Relaxed structures from a DFT study of an O vacancy near the interface of amorphous HfO2 on amorphous In3GaZn2O8

They can include metastable forms and reference structures, such as a clean host or a free molecule. Learned potentials proposed many of the starting structures, and made any amorphous part.

A periodic cell (Ga10Hf40In30O159Zn20, charge +1, net moment 1 μB), relaxed in r2SCAN:
259
Lattice="11 0 0 0 11 0 0 0 26.6804" pbc="T T T"
O 4.345 5.765 0.338
In 1.724 9.253 0.252
O 5.044 0.039 0.539
O 3.479 8.286 0.741
Ga 0.845 4.076 0.758
O 10.523 5.395 0.926
In 9.636 1.839 0.957
Zn 5.045 1.894 1.133
O 0.42 7.78 1.125
O 7.016 5.323 1.427
Zn 6.907 7.401 1.437
O 7.405 9.665 1.491
O 8.861 7.347 1.594
In 9.606 9.396 1.793
O 0.605 2.603 1.932
O 0.704 10.209 1.897
In 1.893 0.944 2.002
O 1.953 5.043 1.997
In 4.859 9.53 1.972
In 3.66 6.531 2.118
Zn 7.217 0.458 2.217
In 8.89 5.256 2.346
Ga 0.729 6.444 2.404
O 9.241 0.411 2.479
O 3.588 2.125 2.537
O 6.477 2.316 2.463
Zn 5.933 4.144 2.452
O 9.17 3.197 2.77
O 5.384 7.635 2.773
O 3.118 10.407 3.011
Zn 3.038 3.828 3.283
O 2.106 7.327 3.307
O 4.608 5.038 3.465
O 5.765 10.78 3.529
O 10.513 5.913 3.676
In 1.494 9.229 3.688
O 10.244 9.089 3.89
Zn 4.174 0.812 3.955
Zn 7.751 2.442 3.956
In 0.018 3.367 3.996
O 7.885 5.622 4.243
O 0.748 1.232 4.274
In 9.943 0.135 4.511
In 5.763 6.589 4.668
In 9.225 7.371 4.653
O 1.898 3.861 4.818
O 8.008 0.709 4.936
O 7.276 8.104 4.864
In 6.63 9.964 5.252
O 9.793 3.656 5.632
O 7.035 3.116 5.662
O 3.806 6.883 5.655
O 1.795 9.305 5.746
Ga 8.086 4.652 5.857
In 1.599 1.021 6.222
In 2.588 5.248 6.208
O 4.691 9.666 6.207
O 6.308 5.521 6.373
O 10.64 0.019 6.512
Ga 3.295 8.439 6.472
O 9.872 7.889 6.555
In 7.579 1.45 6.937
Zn 5.476 3.602 6.853
Zn 0.261 9.146 6.959
O 7.378 10.374 7.161
O 5.478 1.573 7.286
Ga 4.525 0.016 7.452
O 3.804 4.234 7.502
O 8.797 5.26 7.485
O 0.984 5.51 7.452
In 10.582 3.934 7.646
O 2.746 0.254 7.804
O 0.857 2.2 7.891
Ga 9.146 6.997 7.946
O 9.063 2.32 8.057
Zn 6.338 6.05 8.18
O 2.798 8.087 8.226
In 10.296 0.588 8.543
O 6.304 4.036 8.807
O 7.543 7.527 8.756
O 0.445 9.745 8.842
Zn 1.453 6.7 8.94
In 7.061 9.647 9.046
O 5.006 10.421 9.174
Zn 2.102 1.944 9.341
O 10.416 7.015 9.302
Zn 5.484 1.433 9.489
In 2.522 9.741 9.531
In 4.282 4.461 9.552
O 7.308 1.2 9.67
In 8.036 3.379 9.727
O 9.035 10.03 9.731
O 10.06 4.228 9.798
O 5.259 6.412 9.826
O 3.96 2.426 9.866
O 2.618 5.654 10.22
Ga 10.472 8.795 10.255
O 10.419 1.196 10.511
O 2.281 0.447 10.694
O 1.349 8.062 10.713
Ga 9.792 5.898 10.782
In 6.994 7.063 10.992
In 3.742 7.191 11.107
O 6.566 9.11 11.065
O 1.645 2.956 11.183
O 8 5.255 11.154
In 8.52 0.567 11.252
O 9.133 7.665 11.335
O 3.609 9.194 11.448
In 10.595 3.023 11.598
Ga 5.182 10.092 11.739
Zn 0.747 0.38 11.841
O 8.48 2.689 11.755
In 3.53 1.915 11.912
O 4.052 4.081 12.06
In 2.019 4.791 12.1
O 10.775 9.69 12.075
O 5.417 0.888 12.166
O 10.862 5.245 12.179
O 5.394 6.784 12.537
In 1.298 8.332 12.801
Zn 8.041 4.206 12.898
O 7.996 10.669 13.015
O 2.599 6.609 13.145
In 9.112 8.799 13.115
O 10.808 1.496 13.159
Ga 4.975 5.108 13.245
O 2.601 0.986 13.551
O 5.201 9.85 13.69
O 6.386 4.101 13.787
O 1.226 3.925 13.947
O 10.684 7.496 13.882
Zn 5.862 8.011 14.035
O 7.713 7.691 14.078
Hf 6.375 0.438 14.262
O 9.195 4.569 14.409
Hf 10.959 5.576 14.382
Zn 3.353 10.384 14.369
O 2.245 8.77 14.647
Zn 9.804 0.716 14.721
Hf 1.188 2.034 14.693
O 4.31 5.312 14.982
O 5.192 1.934 15.083
O 8.091 0.438 15.397
Hf 3.127 7.001 15.35
O 0.501 10.937 15.384
Zn 8.288 6.723 15.588
O 10.446 2.425 15.676
O 4.883 7.989 15.694
Hf 5.812 3.913 15.769
O 1.479 5.915 15.819
O 2.465 2.381 16.226
O 5.861 10.771 16.177
O 9.992 5.951 16.254
O 3.118 10.721 16.306
O 7.476 2.805 16.366
Hf 9.251 3.861 16.439
O 6.935 5.465 16.385
Hf 1.361 9.737 16.704
Hf 4.338 1.22 16.86
O 7.642 7.957 17.054
Hf 5.813 8.945 17.226
Hf 7.793 0.93 17.337
O 4.657 3.413 17.341
O 2.486 7.837 17.266
O 10.796 8.295 17.381
O 0.14 4.123 17.592
Hf 0.649 6.422 17.658
O 9.486 10.699 17.666
Hf 2.02 3.326 17.915
O 9.236 2.097 18.248
O 8.624 4.661 18.214
O 5.946 1.287 18.318
Hf 9.043 8.82 18.347
Hf 7.077 6.03 18.359
O 5.309 7.4 18.442
O 4.497 9.918 18.535
O 7.228 10.044 18.53
O 1.29 10.68 18.486
O 3.361 1.89 18.68
O 2.19 5.194 18.715
O 0.892 2.149 19.125
Hf 10.484 0.578 19.244
Hf 10.054 3.695 19.44
O 5.978 4.825 19.351
Hf 3.616 8.165 19.404
Hf 5.239 3.011 19.454
O 10.685 5.887 19.503
O 8.347 7.2 19.497
O 1.503 7.735 19.747
O 10.015 9.499 20.005
Hf 2.502 0.689 20.105
Hf 5.905 10.719 20.053
O 6.827 2.441 20.511
Hf 1.534 5.791 20.646
O 4.517 1.051 20.736
O 9.823 1.959 20.711
O 8.711 4.514 20.732
O 3.633 6.583 20.666
O 2.722 9.726 20.75
O 5.083 9.049 20.919
O 0.635 0.198 21.015
O 0.487 4.007 21.042
O 4.287 3.7 21.148
Hf 9.301 6.356 21.149
Hf 0.708 9.085 21.203
O 7.336 10.667 21.398
O 2.297 1.939 21.727
O 0.11 6.99 21.884
Hf 7.498 3.483 22.002
Hf 0.312 2.158 22.095
O 8.034 7.616 22.099
Hf 4.403 5.499 22.231
O 6.418 5.202 22.396
O 2.263 5.64 22.543
Hf 3.909 9.147 22.611
Hf 4.152 2.158 22.664
Hf 8.213 9.529 22.673
O 1.967 8.571 22.832
O 10.227 9.407 22.8
O 4.206 0.043 23.127
O 8.869 5.369 23.087
O 6.196 2.361 23.265
O 8.908 2.614 23.285
O 4.804 7.379 23.288
O 4.041 4.059 23.639
O 0.608 0.68 23.73
O 0.44 3.26 23.826
Hf 7.27 6.586 23.814
Hf 1.356 6.87 23.833
O 7.285 8.647 24.275
O 8.619 10.92 24.262
O 3.213 1.84 24.566
Hf 9.727 4.213 24.556
Hf 7.532 1.704 24.687
Hf 10.514 10.255 24.694
O 6.138 0.189 24.943
O 10.941 5.91 24.917
O 3.74 9.213 24.874
O 5.763 5.797 25.009
O 2.808 6.313 25.061
O 0.584 8.506 25.241
Hf 4.131 0.134 25.28
Hf 1.179 1.9 25.278
O 8.048 3.506 25.503
O 8.418 6.255 25.5
Hf 3.864 4.329 25.61
Hf 4.494 7.392 25.6
Hf 7.293 9.887 26.081
O 10.847 0.571 26.205
O 10.609 3.13 26.214
O 9.295 9.151 26.229
O 2.181 3.509 26.298
Zn 6.764 4.684 26.314
O 5.278 3.161 26.393
Hf 10.04 7.115 26.364
O 2.387 0.325 26.53
O 6.048 8.298 26.565
O 7.938 0.957 26.655

A periodic cell (Ga10Hf40In30O159Zn20, charge +2), relaxed in r2SCAN:
259
Lattice="11 0 0 0 11 0 0 0 26.6804" pbc="T T T"
O 7.933 0.99 0.033
In 1.737 9.278 0.241
O 4.381 5.776 0.334
O 5.039 0.081 0.569
O 3.486 8.309 0.741
Ga 0.892 4.101 0.772
In 9.691 1.847 0.95
O 10.566 5.418 0.919
Zn 5.158 1.959 0.995
O 0.394 7.85 1.142
O 7.038 5.3 1.447
Zn 6.936 7.42 1.446
O 7.502 9.64 1.453
O 8.879 7.333 1.589
In 9.68 9.384 1.783
O 0.797 10.262 1.922
In 1.995 0.989 1.967
O 0.663 2.629 1.981
O 1.974 5.119 1.99
In 4.861 9.533 1.959
In 3.686 6.559 2.104
Zn 7.308 0.436 2.167
In 8.931 5.266 2.341
O 3.628 2.271 2.429
Ga 0.749 6.516 2.421
O 9.306 0.414 2.472
Zn 5.972 4.162 2.517
O 6.343 2.261 2.61
O 9.181 3.193 2.74
O 5.406 7.655 2.768
O 3.229 10.571 3.078
Zn 3.035 3.916 3.264
O 2.141 7.421 3.285
Zn 4.631 1.065 3.546
O 4.625 5.08 3.481
O 5.91 10.688 3.475
O 10.542 5.94 3.674
In 1.59 9.337 3.702
O 10.29 9.093 3.879
Zn 7.822 2.44 3.951
In 0.049 3.352 4.014
O 7.903 5.656 4.225
O 0.77 1.212 4.386
In 9.928 0.109 4.511
In 9.225 7.396 4.627
In 5.749 6.636 4.679
O 1.923 3.882 4.804
O 8.013 0.72 4.934
O 7.278 8.124 4.909
In 6.612 9.981 5.306
O 7.058 3.169 5.599
O 9.804 3.671 5.616
O 3.764 6.917 5.657
Ga 8.086 4.687 5.832
O 1.791 9.42 5.782
In 2.565 5.27 6.213
In 1.427 0.883 6.334
O 6.281 5.529 6.348
O 4.693 9.662 6.262
O 9.871 7.846 6.545
Ga 3.288 8.474 6.491
O 10.508 10.942 6.544
O 5.366 1.519 6.713
Zn 5.443 3.591 6.772
In 7.496 1.498 6.904
Zn 0.231 9.097 6.98
O 7.378 10.423 7.194
Ga 4.531 0.092 7.451
O 3.782 4.212 7.465
O 8.765 5.245 7.483
O 0.959 5.488 7.462
In 10.547 3.918 7.649
O 2.74 0.301 7.795
O 0.771 2.156 7.92
Ga 9.109 6.984 7.935
O 9.003 2.317 8.033
Zn 6.311 6.021 8.162
O 2.74 8.095 8.221
In 10.156 0.551 8.561
O 6.274 3.996 8.737
O 7.504 7.518 8.736
O 0.4 9.749 8.844
Zn 1.412 6.681 8.949
In 7.017 9.625 9.034
O 4.982 10.455 9.145
Zn 2.064 1.92 9.329
O 10.37 7 9.295
In 4.263 4.413 9.51
In 2.471 9.726 9.535
O 7.274 1.204 9.649
In 7.989 3.37 9.709
O 3.935 2.387 9.839
O 10.022 4.208 9.793
O 5.24 6.364 9.816
O 8.983 10.005 9.752
Zn 5.447 1.28 9.92
O 2.6 5.626 10.194
Ga 10.435 8.772 10.259
O 10.362 1.181 10.516
O 2.228 0.425 10.694
O 1.293 8.038 10.7
Ga 9.755 5.879 10.773
In 6.966 7.042 10.979
O 6.498 9.079 11.04
O 7.963 5.233 11.137
In 3.729 7.144 11.095
O 1.596 2.948 11.16
In 8.473 0.56 11.261
O 9.092 7.645 11.337
O 3.555 9.146 11.44
In 10.547 3.01 11.6
Zn 0.688 0.362 11.835
O 8.428 2.676 11.752
Ga 5.123 10.021 11.782
In 3.423 1.924 11.915
O 5.322 0.855 12.001
O 4.009 4.061 12.06
In 1.979 4.787 12.076
O 10.742 9.67 12.078
O 10.827 5.226 12.17
O 5.375 6.768 12.535
In 1.287 8.318 12.791
Zn 8.018 4.202 12.897
O 7.937 10.649 13.008
O 2.582 6.592 13.124
In 9.091 8.782 13.117
O 10.785 1.487 13.165
Ga 4.938 5.089 13.242
O 2.577 0.978 13.564
O 5.18 9.866 13.697
O 6.358 4.087 13.773
O 1.209 3.915 13.934
O 10.669 7.481 13.872
Zn 5.838 7.994 14.036
O 7.691 7.7 14.095
Hf 6.393 0.416 14.315
O 9.177 4.561 14.406
Hf 10.944 5.565 14.378
Zn 3.323 10.384 14.388
O 2.236 8.758 14.636
Zn 9.81 0.701 14.743
Hf 1.173 2.035 14.704
O 4.304 5.309 14.987
O 5.191 1.913 15.07
O 8.105 0.382 15.418
Hf 3.115 6.996 15.351
O 0.506 10.934 15.396
Zn 8.285 6.718 15.588
O 10.432 2.417 15.684
O 4.874 7.99 15.694
Hf 5.814 3.905 15.761
O 1.47 5.906 15.809
O 2.464 2.38 16.225
O 5.861 10.758 16.184
O 7.476 2.776 16.349
O 9.986 5.941 16.251
O 3.114 10.714 16.32
Hf 9.237 3.858 16.442
O 6.949 5.44 16.384
Hf 1.354 9.73 16.72
Hf 4.336 1.214 16.864
O 7.645 7.941 17.064
Hf 5.817 8.926 17.231
O 4.67 3.397 17.334
O 2.478 7.829 17.259
Hf 7.805 0.921 17.357
O 10.795 8.285 17.385
O 0.136 4.116 17.591
Hf 0.645 6.411 17.651
O 9.499 10.692 17.68
Hf 2.017 3.322 17.917
O 8.624 4.649 18.221
O 5.952 1.277 18.32
O 9.232 2.09 18.265
Hf 7.083 6.021 18.362
O 5.31 7.388 18.439
Hf 9.048 8.813 18.357
O 4.506 9.91 18.533
O 7.236 10.037 18.529
O 1.292 10.672 18.499
O 3.365 1.887 18.679
O 2.19 5.19 18.708
O 0.893 2.145 19.131
Hf 10.488 0.573 19.26
Hf 10.062 3.692 19.446
O 5.98 4.821 19.353
Hf 3.621 8.163 19.405
Hf 5.248 3.004 19.452
O 10.692 5.886 19.504
O 8.349 7.192 19.503
O 1.515 7.737 19.751
O 10.021 9.491 20.015
Hf 2.51 0.688 20.108
Hf 5.912 10.712 20.052
O 6.836 2.437 20.513
Hf 1.545 5.791 20.644
O 4.528 1.049 20.733
O 9.831 1.961 20.725
O 8.726 4.516 20.74
O 3.643 6.574 20.654
O 2.734 9.727 20.752
O 5.093 9.041 20.916
O 0.645 0.199 21.024
O 0.501 4.007 21.044
O 4.299 3.696 21.146
Hf 9.316 6.36 21.149
Hf 0.72 9.084 21.204
O 7.346 10.667 21.398
O 2.314 1.938 21.73
O 0.124 6.995 21.887
Hf 7.515 3.477 22
Hf 0.332 2.159 22.098
O 8.056 7.63 22.103
Hf 4.422 5.501 22.216
O 6.438 5.204 22.391
O 2.282 5.647 22.539
Hf 3.921 9.153 22.606
Hf 4.173 2.163 22.659
Hf 8.223 9.543 22.682
O 1.981 8.578 22.832
O 10.236 9.42 22.807
O 4.241 0.047 23.128
O 8.892 5.376 23.097
O 6.216 2.367 23.276
O 8.919 2.62 23.302
O 4.809 7.383 23.281
O 4.055 4.069 23.63
O 0.632 0.688 23.738
O 0.469 3.264 23.831
Hf 7.292 6.589 23.798
Hf 1.38 6.876 23.829
O 7.287 8.649 24.277
O 8.626 10.932 24.292
O 3.241 1.846 24.562
Hf 9.761 4.213 24.552
Hf 7.538 1.733 24.714
Hf 10.537 10.26 24.691
O 10.959 5.919 24.91
O 3.753 9.22 24.872
O 6.159 0.203 24.979
O 5.786 5.819 25
O 2.832 6.315 25.065
O 0.62 8.513 25.238
Hf 4.155 0.138 25.27
Hf 1.214 1.909 25.279
O 8.112 3.513 25.541
O 8.423 6.271 25.509
Hf 3.895 4.352 25.596
Hf 4.519 7.405 25.585
Hf 7.337 9.876 26.07
O 10.873 0.575 26.213
O 10.672 3.142 26.232
O 9.333 9.147 26.205
O 5.377 3.186 26.281
O 2.238 3.505 26.329
Zn 6.828 4.741 26.304
Hf 10.057 7.112 26.355
O 2.413 0.343 26.519
O 6.046 8.329 26.583

A periodic cell (Ga10Hf40In30O159Zn20, charge +1, net moment 1 μB), relaxed in r2SCAN:
259
Lattice="11 0 0 0 11 0 0 0 26.6804" pbc="T T T"
O 7.968 0.925 0.003
O 4.368 5.74 0.342
In 1.75 9.242 0.266
O 5.058 0.028 0.547
Ga 0.896 4.031 0.811
O 3.509 8.278 0.755
In 9.706 1.797 0.957
O 10.585 5.368 0.952
Zn 5.093 1.885 1.117
O 0.438 7.777 1.148
O 7.044 5.317 1.44
Zn 6.957 7.418 1.46
O 7.517 9.605 1.469
O 8.911 7.301 1.622
In 9.703 9.354 1.804
In 2.017 0.922 2.017
O 0.669 2.553 2
In 4.839 9.538 1.993
O 0.828 10.191 1.969
Zn 7.319 0.424 2.144
O 1.982 5.013 2.063
In 3.7 6.52 2.116
In 8.926 5.222 2.355
Ga 0.76 6.44 2.438
O 9.363 0.376 2.458
O 6.497 2.315 2.451
Zn 5.952 4.148 2.465
O 3.658 2.153 2.554
O 9.207 3.165 2.796
O 5.42 7.643 2.796
O 3.209 10.473 3.155
Zn 3.056 3.829 3.313
O 2.162 7.323 3.31
O 5.868 10.764 3.417
O 4.621 5.038 3.485
O 10.564 5.85 3.713
In 1.613 9.232 3.793
Zn 7.756 2.374 3.914
O 10.315 9.051 3.896
Zn 4.409 0.933 3.99
In 0.012 3.312 4.053
O 7.904 5.607 4.249
In 10.1 0.1 4.512
O 0.843 1.277 4.553
In 5.757 6.601 4.685
In 9.255 7.351 4.651
O 8.084 0.596 4.782
O 1.968 3.724 4.958
O 7.291 8.072 5.028
In 6.609 9.957 5.173
O 7.088 2.955 5.714
O 9.763 3.616 5.707
O 4.36 1.56 5.844
Ga 8.04 4.6 5.842
O 3.836 6.84 5.777
O 1.704 9.044 5.856
O 4.645 9.57 6.094
In 2.172 1.841 6.225
In 2.592 5.274 6.27
O 6.214 5.346 6.284
O 9.859 7.926 6.535
Zn 5.402 3.453 6.644
Ga 3.293 8.409 6.567
In 8.126 1.38 6.74
O 9.995 10.992 6.668
Zn 0.145 9.292 6.954
O 6.673 10.914 7.097
Ga 4.576 0.109 7.16
O 3.693 3.939 7.414
O 8.672 5.343 7.468
O 0.966 5.569 7.468
O 2.744 0.319 7.586
In 10.52 4.04 7.721
O 0.904 2.345 7.903
Ga 9.033 7.115 7.899
Zn 6.454 5.96 8.066
O 9.121 2.373 8.194
O 2.952 8.114 8.422
In 10.506 0.683 8.586
O 7.417 7.69 8.61
O 6.276 3.885 8.661
O 0.52 9.779 8.855
Zn 1.297 6.725 8.998
In 7.009 9.842 8.97
O 4.858 10.562 8.994
O 10.274 7.057 9.261
In 2.62 10.053 9.337
Zn 2.031 2.159 9.449
In 4.322 4.395 9.438
O 7.253 1.09 9.685
In 7.971 3.366 9.737
O 5.34 6.299 9.665
O 9.032 10.037 9.67
O 10.018 4.283 9.828
Zn 5.419 1.27 9.913
O 3.949 2.428 9.886
O 2.67 5.639 10.097
Ga 10.457 8.808 10.245
In 3.754 7.396 10.43
O 10.438 1.248 10.553
O 2.224 0.562 10.686
O 1.169 7.848 10.741
Ga 9.725 5.945 10.785
In 6.934 7.118 10.943
O 6.332 9.116 10.887
O 7.92 5.282 11.109
In 8.561 0.556 11.235
O 1.591 3.063 11.193
O 9.03 7.701 11.329
O 3.441 9.19 11.365
O 8.428 2.697 11.745
In 10.553 3.083 11.687
Ga 5.032 10.027 11.79
Zn 0.737 0.382 11.888
O 5.276 0.86 12.007
In 3.436 2.008 11.976
In 2.006 4.931 12.015
O 10.761 9.695 12.045
O 3.986 4.107 12.083
O 10.819 5.291 12.169
O 5.248 6.859 12.413
In 1.308 8.32 12.774
Zn 8.053 4.272 12.885
O 7.905 10.632 12.947
In 9.091 8.801 13.127
O 10.751 1.491 13.184
Ga 4.954 5.187 13.174
O 2.208 6.482 13.432
O 2.53 0.978 13.549
O 6.37 4.17 13.715
O 5.136 9.864 13.681
O 1.172 3.896 13.9
O 10.638 7.568 13.921
Zn 5.778 7.972 13.987
O 7.642 7.707 14.059
Hf 6.384 0.402 14.277
O 9.245 4.613 14.375
Hf 0.052 5.644 14.377
Zn 3.297 10.404 14.409
Hf 1.151 2.068 14.706
O 2.241 8.774 14.655
Zn 9.81 0.694 14.77
O 4.337 5.353 14.947
O 5.207 1.929 15.013
O 8.093 0.353 15.39
Hf 3.083 6.971 15.373
O 0.499 10.933 15.403
Zn 8.312 6.742 15.539
O 10.414 2.411 15.709
Hf 5.835 3.924 15.698
O 4.853 7.996 15.676
O 1.507 5.82 15.936
O 2.469 2.416 16.208
O 10.015 5.976 16.246
O 5.841 10.768 16.159
O 7.499 2.778 16.298
O 6.995 5.431 16.348
O 3.104 10.754 16.337
Hf 9.245 3.903 16.401
Hf 1.354 9.733 16.715
Hf 4.347 1.256 16.833
O 7.637 7.936 17.047
Hf 5.801 8.922 17.204
Hf 7.801 0.926 17.333
O 4.722 3.398 17.291
O 2.472 7.84 17.285
O 10.791 8.295 17.397
O 0.103 4.104 17.607
Hf 0.634 6.426 17.697
O 9.492 10.687 17.666
Hf 1.979 3.324 17.91
O 8.617 4.636 18.205
O 5.95 1.279 18.301
O 9.196 2.06 18.303
Hf 7.088 6.016 18.333
Hf 9.031 8.811 18.346
O 5.303 7.374 18.415
O 4.505 9.885 18.534
O 7.226 10.037 18.51
O 1.285 10.666 18.502
O 3.362 1.912 18.665
O 2.184 5.16 18.745
O 0.876 2.13 19.125
Hf 10.471 0.554 19.266
O 5.978 4.822 19.335
Hf 5.25 3.006 19.436
Hf 10.037 3.665 19.445
Hf 3.615 8.14 19.394
O 10.679 5.859 19.521
O 8.349 7.177 19.489
O 1.497 7.703 19.747
O 10.01 9.48 20.012
Hf 5.907 10.692 20.042
Hf 2.506 0.676 20.087
O 6.822 2.426 20.514
O 4.519 1.026 20.717
O 9.823 1.936 20.741
O 8.702 4.496 20.732
Hf 1.537 5.761 20.666
O 3.638 6.567 20.671
O 2.728 9.707 20.738
O 5.093 9.021 20.913
O 0.646 0.179 21.021
O 4.306 3.68 21.145
O 0.483 3.982 21.056
Hf 9.309 6.332 21.148
Hf 0.72 9.064 21.199
O 7.34 10.632 21.394
O 2.313 1.919 21.722
O 0.12 6.965 21.894
Hf 7.514 3.447 22.011
Hf 0.33 2.134 22.105
O 8.049 7.593 22.102
Hf 4.423 5.476 22.225
O 6.439 5.171 22.406
O 2.284 5.612 22.552
Hf 3.926 9.123 22.603
Hf 4.172 2.133 22.654
Hf 8.23 9.508 22.674
O 1.984 8.548 22.825
O 10.246 9.384 22.8
O 4.239 0.019 23.121
O 8.897 5.338 23.098
O 6.217 2.329 23.279
O 8.925 2.587 23.307
O 4.821 7.355 23.289
O 4.064 4.035 23.636
O 0.64 0.654 23.739
O 0.465 3.229 23.845
Hf 7.302 6.552 23.818
Hf 1.384 6.849 23.841
O 7.316 8.611 24.279
O 8.646 10.892 24.277
O 3.241 1.815 24.564
Hf 9.756 4.184 24.57
Hf 7.552 1.68 24.709
Hf 10.55 10.218 24.691
O 10.973 5.881 24.924
O 3.768 9.191 24.874
O 6.174 0.153 24.959
O 5.795 5.778 25.017
O 2.839 6.291 25.067
O 0.635 8.477 25.248
Hf 4.168 0.108 25.278
Hf 1.22 1.869 25.288
O 8.092 3.473 25.537
O 8.452 6.218 25.514
Hf 3.895 4.303 25.609
Hf 4.527 7.373 25.598
Hf 7.348 9.839 26.079
O 10.895 0.522 26.212
O 10.664 3.099 26.245
O 9.346 9.099 26.211
O 2.227 3.475 26.334
Zn 6.804 4.671 26.328
O 5.326 3.136 26.363
Hf 10.076 7.075 26.374
O 2.431 0.309 26.54
O 6.075 8.278 26.572
